Relaxed point defects in BaSr3Ti4O12 (I4mm)

Each is one defect in a periodic cell, named by the atoms that it adds and removes. Nearby atoms may have rearranged, and its site needn't be the most stable one. Unless it was free, the lattice is the bulk crystal's, which may come from another functional.

One interstitial Ni atom (Ba4NiO48Sr12Ti16, charge +2), relaxed in r2SCAN:
81
Lattice="-7.8444 7.8444 0 7.8444 7.8444 0 0 7.8444 -7.9273" pbc="T T T"
O -1.936 9.874 -7.887
Sr -3.89 11.786 -7.916
O 1.947 13.67 -7.89
Ba -7.791 15.687 -7.906
Ba -0.005 15.686 -7.906
O 1.932 17.705 -7.889
Sr -3.89 19.584 -7.916
O -1.949 21.499 -7.888
O 1.988 9.827 -7.831
O -5.843 13.706 -7.831
O -1.996 13.696 -7.828
O -1.982 17.681 -7.827
Sr -3.887 15.683 -7.377
Ti -1.894 9.827 -6.003
Ti 1.989 9.829 -5.951
Ti -5.857 13.698 -5.951
Ti 1.986 13.701 -6.012
O 3.916 13.715 -5.976
Ti 5.949 13.705 -6.004
O 5.874 15.685 -5.979
Ti 1.985 17.669 -6.012
O 3.915 17.655 -5.987
O 0 5.874 -5.876
O -0.001 9.808 -5.861
O -5.93 11.761 -5.882
O -1.917 11.757 -5.869
O 1.913 11.769 -5.882
O 5.93 11.771 -5.868
Ti -1.897 13.698 -5.946
O 0.003 13.712 -5.876
O 1.965 15.686 -5.938
Ti -1.897 17.678 -5.946
O 0.003 17.659 -5.86
O 1.973 7.844 -5.806
O 3.921 9.81 -5.841
O -3.924 13.723 -5.829
O -1.959 15.687 -5.806
Sr 3.96 15.688 -4.453
Sr 0.033 7.843 -4.004
Ba -3.9 11.742 -3.96
Sr -7.814 11.772 -3.994
Sr 0.031 11.76 -3.994
Ba 3.944 11.786 -3.961
Sr 0.039 15.688 -4.013
O 1.911 5.873 -3.874
O -1.948 5.95 -3.912
Sr 3.961 7.843 -3.913
O -1.961 9.733 -3.912
O -5.891 9.769 -3.907
O 1.924 9.813 -3.873
O 5.92 9.798 -3.871
O -1.911 13.73 -3.871
O 1.94 13.759 -3.907
Ti -1.881 5.836 -2.025
Ti 2.009 5.899 -2.005
Ti -1.881 9.848 -2.025
O -0.016 9.802 -1.952
Ti 2.01 9.785 -2.004
Ti 5.909 9.791 -2.003
Ti -5.918 9.859 -2.03
Ti -1.935 13.736 -2.004
Ti 1.926 13.671 -2.03
O 0.015 1.972 -1.945
O -1.975 3.944 -1.918
O 1.974 3.902 -1.907
O -0.016 5.879 -1.939
O 3.924 5.9 -1.917
O -3.927 5.985 -1.919
O -5.793 7.843 -1.915
Ni -3.936 7.844 -1.934
O -2.081 7.843 -1.872
O 1.993 7.843 -1.93
O 5.862 7.842 -1.914
O -3.927 9.703 -1.903
O 3.923 9.786 -1.902
O -1.973 11.741 -1.919
O 1.975 11.784 -1.906
O 0.016 13.71 -1.931
Sr 0.031 3.924 -0.004
Sr 3.962 7.841 -0.05
Sr 0.03 11.763 -0.004

One interstitial Ni atom (Ba4NiO48Sr12Ti16, charge +4, atomic moments summing to 1.8 μB), loosely relaxed in r2SCAN:
81
Lattice="-7.8444 7.8444 0 7.8444 7.8444 0 0 7.8444 -7.9273" pbc="T T T"
O -1.966 9.84 -7.892
O 1.995 9.804 -7.855
Sr -3.914 11.746 -7.881
Sr 0.006 11.753 -7.892
Sr 3.93 11.754 -7.881
O -5.848 13.699 -7.855
O -2.027 13.705 -7.852
O 1.934 13.66 -7.891
Ba -7.82 15.673 -7.893
Ba -0.018 15.673 -7.896
O -2.027 17.642 -7.853
O 1.932 17.687 -7.89
Sr 0.006 19.591 -7.892
O -1.968 21.506 -7.892
Sr -3.915 15.673 -7.329
Ti -1.918 9.808 -6.012
Ti 1.965 13.693 -6.017
O 3.897 13.709 -5.976
Ti 5.926 13.694 -6.01
O 5.865 15.673 -5.961
Ti 1.964 17.648 -6.016
O 3.898 17.637 -5.979
O -0.019 5.852 -5.88
O -0.019 9.805 -5.877
Ti 1.964 9.816 -5.938
O -1.944 11.745 -5.894
O 1.899 11.756 -5.89
O 5.901 11.757 -5.895
Ti -5.88 13.682 -5.939
Ti -1.924 13.684 -5.928
O -0.02 13.691 -5.883
O 1.932 15.674 -5.937
Ti -1.924 17.663 -5.928
O -0.02 17.655 -5.88
O 1.9 19.593 -5.889
O 1.945 7.831 -5.809
O 3.9 9.797 -5.831
O -3.945 13.708 -5.831
O -1.975 15.674 -5.8
Sr 3.934 15.673 -4.482
Sr 0.016 7.829 -4.022
Ba -3.921 11.73 -3.968
Sr 0.004 11.744 -4.019
Ba 3.923 11.772 -3.968
Sr -0.003 15.673 -4.02
Sr 0.005 19.603 -4.018
O -1.967 5.928 -3.889
O 1.896 5.86 -3.878
Sr 3.928 7.829 -3.913
O -1.97 9.728 -3.889
O 1.896 9.799 -3.878
O 5.916 9.801 -3.88
O -1.928 13.702 -3.879
O 1.934 13.76 -3.885
O 1.936 17.586 -3.886
Ti -1.854 5.768 -2.004
Ti 1.993 5.9 -2.006
Ti 1.992 9.759 -2.006
Ti 5.859 9.764 -2.003
Ti -5.997 9.894 -2.003
Ti -1.854 9.888 -2.004
Ti 1.847 13.607 -2.003
Ti -1.985 13.738 -2.003
O -0.004 1.953 -1.935
O -2.002 3.922 -1.905
O 1.98 3.892 -1.905
O -0.019 5.859 -1.934
O 3.912 5.895 -1.921
O -3.937 6.045 -1.923
O -5.731 7.828 -1.903
Ni -3.938 7.826 -1.93
O -2.148 7.827 -1.896
O 1.975 7.829 -1.937
O 5.851 7.829 -1.937
O -3.937 9.609 -1.92
O -0.019 9.794 -1.936
O 3.911 9.763 -1.92
O -2.003 11.734 -1.904
O 1.98 11.764 -1.905
O -0.005 13.701 -1.934
Sr 3.934 7.829 -0.046

One interstitial Ni atom (Ba4NiO48Sr12Ti16), loosely relaxed in r2SCAN:
81
Lattice="-7.8444 7.8444 0 7.8444 7.8444 0 0 7.8444 -7.9273" pbc="T T T"
O -1.966 9.806 -7.881
O 1.913 9.922 -7.889
O -1.954 13.729 -7.877
O 5.881 13.697 -7.882
Sr -3.934 15.682 -7.867
O -1.951 17.616 -7.875
O 1.909 21.422 -7.888
O 1.938 13.612 -7.834
O 1.937 17.739 -7.833
Ba 0.109 15.679 -7.65
Ti -1.93 9.822 -5.958
Ti 2.018 9.832 -6.014
Ti -5.825 13.688 -6.017
O -3.935 13.731 -5.966
Ti -1.923 13.716 -5.95
Ti 2.018 13.693 -5.952
Ti 5.916 13.705 -5.953
O -5.866 15.674 -6.039
O -3.935 17.614 -5.971
Ti -1.923 17.652 -5.954
O -1.965 7.827 -5.897
O -0.011 9.838 -5.884
O -1.977 11.759 -5.941
O 3.918 13.728 -5.943
O 7.834 13.668 -5.882
O -1.983 15.67 -5.852
O 2 15.673 -5.866
O 3.916 17.62 -5.947
Ti 2.016 17.671 -5.948
O -1.974 19.584 -5.943
O 1.948 11.745 -5.819
O -5.899 11.76 -5.813
O -0.013 13.675 -5.827
O -0.012 17.669 -5.819
Sr 0.156 7.84 -4.389
Sr 3.914 15.684 -4.056
Sr -3.88 15.684 -3.965
Sr -0.009 3.937 -3.949
O 1.986 6.019 -3.928
O 1.989 9.645 -3.931
O -5.858 9.731 -3.899
O -2.003 9.8 -3.931
O 5.846 9.771 -3.916
Sr -0.004 11.742 -3.949
Ba 3.93 11.727 -3.936
Ba -3.915 11.779 -3.933
O -1.998 13.729 -3.917
O 5.843 13.704 -3.932
O 1.984 13.767 -3.901
Sr 0.031 15.682 -3.938
Ni -0.777 7.824 -2.093
O 1.743 3.947 -2.016
Ti -2.02 5.865 -1.982
Ti 1.991 5.92 -2.027
O 0.002 6.043 -1.989
O -2.571 7.828 -1.982
O 5.749 7.828 -1.95
O 0.002 9.603 -1.993
Ti -5.856 9.839 -2.012
Ti -2.02 9.792 -1.991
Ti 1.983 9.777 -2.027
Ti 5.909 9.803 -2.001
O 1.744 11.695 -2.015
Ti -1.93 13.703 -1.998
Ti 1.997 13.718 -2.012
O -0.014 13.818 -2.005
O -0.014 17.523 -2.006
O -1.815 3.894 -1.925
O -5.743 7.82 -1.875
O 3.909 9.893 -1.882
O -3.986 10.036 -1.85
O -1.814 11.761 -1.924
O 3.858 13.462 -1.857
O -3.937 13.604 -1.881
O 2.152 7.826 -1.792
Sr 0.005 3.942 -0.023
Sr 3.978 7.835 -0.011
Sr 0.007 11.736 -0.023
Sr 3.96 11.722 0
Sr -3.881 11.799 -0.002
Ba 0.014 15.679 -0.027

One interstitial Ni atom (Ba4NiO48Sr12Ti16, charge +1, atomic moments summing to 1 μB), loosely relaxed in r2SCAN:
81
Lattice="-7.8444 7.8444 0 7.8444 7.8444 0 0 7.8444 -7.9273" pbc="T T T"
O 1.957 9.878 -7.896
O 5.821 13.687 -7.894
O 5.818 17.662 -7.894
O 1.953 21.47 -7.895
O -1.977 13.718 -7.843
O 1.942 13.665 -7.832
O -1.979 17.635 -7.842
O 1.944 17.688 -7.831
Ba 0.026 15.68 -7.521
Ti -1.961 9.826 -6.016
O -0.029 9.827 -5.959
Ti 2.013 9.826 -6.017
Ti -5.832 13.689 -6.018
Ti -1.952 13.698 -5.953
Ti 5.884 13.693 -6.016
O -5.859 15.675 -5.999
Ti -1.952 17.665 -5.953
O -0.029 21.526 -5.956
O -3.937 9.797 -5.909
O 3.896 9.793 -5.927
O 1.917 11.748 -5.857
O -5.928 11.759 -5.855
O -1.971 11.751 -5.912
O 5.874 11.756 -5.911
O -3.949 13.713 -5.928
Ti 2.013 13.693 -5.95
O 3.908 13.708 -5.911
O 5.825 15.675 -5.935
Ti 2.013 17.667 -5.949
O -0.027 13.683 -5.799
O -2.028 15.675 -5.818
O 2.001 15.675 -5.825
O -0.026 17.668 -5.796
Sr 0.041 7.836 -4.505
Sr 0.015 11.741 -3.984
Sr -7.831 11.776 -3.983
Sr -3.914 15.68 -3.987
Sr 3.956 15.679 -3.997
O -1.953 5.9 -3.912
O 1.908 5.955 -3.922
O 1.905 9.707 -3.924
O -5.89 9.767 -3.89
O -1.95 9.763 -3.914
O 5.84 9.788 -3.897
Ba 3.925 11.748 -3.949
Ba -3.919 11.762 -3.95
O -2.003 13.717 -3.897
O 1.954 13.738 -3.89
Sr 0.024 15.68 -3.924
Ni -0.131 7.82 -2.077
O 1.897 3.928 -1.954
Ti -1.964 5.855 -2.023
Ti 1.988 5.867 -2.027
O 5.83 7.829 -1.952
Ti -5.852 9.8 -2.013
Ti -1.963 9.813 -2.024
Ti 1.987 9.803 -2.028
Ti 5.911 9.793 -2.02
O 7.814 9.8 -1.973
O 1.891 11.727 -1.954
Ti -1.932 13.721 -2.02
O -0.03 13.706 -1.973
Ti 1.993 13.718 -2.013
O -1.979 3.909 -1.904
O -3.946 5.834 -1.898
O -0.036 5.839 -1.922
O 3.87 5.898 -1.914
O -5.859 7.828 -1.921
O -2.102 7.83 -1.924
O 1.895 7.828 -1.858
O -3.945 9.822 -1.901
O -0.036 9.805 -1.92
O 3.868 9.759 -1.918
O -1.973 11.749 -1.904
Ba 0.003 15.677 -0.055
Sr 0.015 3.931 -0.016
Sr -3.889 7.835 0.001
Sr 3.922 7.836 -0.015
Sr 0.015 11.739 -0.018
Sr -3.904 11.764 -0.033
Sr 3.939 11.751 -0.032

One interstitial Ni atom (Ba4NiO48Sr12Ti16, charge +3, atomic moments summing to 0.9 μB), relaxed in r2SCAN:
81
Lattice="-7.8444 7.8444 0 7.8444 7.8444 0 0 7.8444 -7.9273" pbc="T T T"
O -1.941 9.865 -7.89
Sr -3.892 11.779 -7.899
Sr 0.03 11.768 -7.909
O 1.948 13.669 -7.891
Ba -7.795 15.686 -7.901
Ba -0.004 15.686 -7.903
O 1.942 17.705 -7.891
Sr -3.892 19.593 -7.899
Sr 0.029 19.608 -7.909
O -1.947 21.508 -7.891
O 1.991 9.822 -7.839
O -5.848 13.708 -7.84
O -1.993 13.711 -7.838
O -1.988 17.663 -7.839
Sr -3.891 15.686 -7.336
Ti -1.897 9.825 -6.011
Ti 1.983 13.705 -6.017
O 3.916 13.721 -5.977
Ti 5.947 13.706 -6.011
O 5.878 15.686 -5.975
Ti 1.983 17.668 -6.017
O 3.916 17.652 -5.983
O -0.002 5.869 -5.875
O -0.002 9.814 -5.869
Ti 1.984 9.832 -5.947
O -5.927 11.76 -5.882
O -1.922 11.758 -5.882
O 1.917 11.77 -5.882
O 5.923 11.771 -5.882
Ti -5.861 13.697 -5.947
Ti -1.897 13.697 -5.944
O 0.002 13.708 -5.878
O 1.959 15.686 -5.945
Ti -1.898 17.678 -5.944
O 0.002 17.664 -5.871
O 1.967 7.843 -5.806
O 3.919 9.809 -5.836
O -3.926 13.722 -5.832
O -1.957 15.687 -5.8
Sr 3.956 15.688 -4.478
Sr 0.035 7.843 -4.018
Ba -3.901 11.741 -3.968
Sr 0.028 11.761 -4.013
Ba 3.943 11.787 -3.969
Sr 0.027 15.688 -4.026
Sr 0.028 19.617 -4.013
O 1.913 5.874 -3.874
O -1.945 5.953 -3.899
Sr 3.955 7.844 -3.914
O -1.951 9.731 -3.899
O -5.897 9.753 -3.894
O 1.917 9.811 -3.874
O 5.929 9.806 -3.873
O -1.91 13.722 -3.874
O 1.942 13.776 -3.894
Ti -1.866 5.786 -2.017
Ti 2.01 5.915 -2.008
Ti 2.01 9.772 -2.008
Ti 5.901 9.777 -2.006
Ti -5.936 9.907 -2.021
Ti -1.866 9.899 -2.018
Ti 1.908 13.622 -2.021
Ti -1.943 13.754 -2.007
O 0.022 1.955 -1.938
O -1.97 3.934 -1.913
O 1.979 3.91 -1.909
O -0.013 5.888 -1.938
O 3.927 5.901 -1.919
O -3.923 5.993 -1.914
O -5.697 7.842 -1.9
Ni -3.924 7.842 -1.926
O -2.156 7.842 -1.88
O 1.995 7.842 -1.931
O 5.862 7.842 -1.924
O -3.923 9.692 -1.906
O -0.014 9.794 -1.943
O 3.927 9.784 -1.913
O -1.969 11.751 -1.913
O 1.979 11.775 -1.91
O 0.022 13.727 -1.933
Sr 3.958 7.843 -0.051
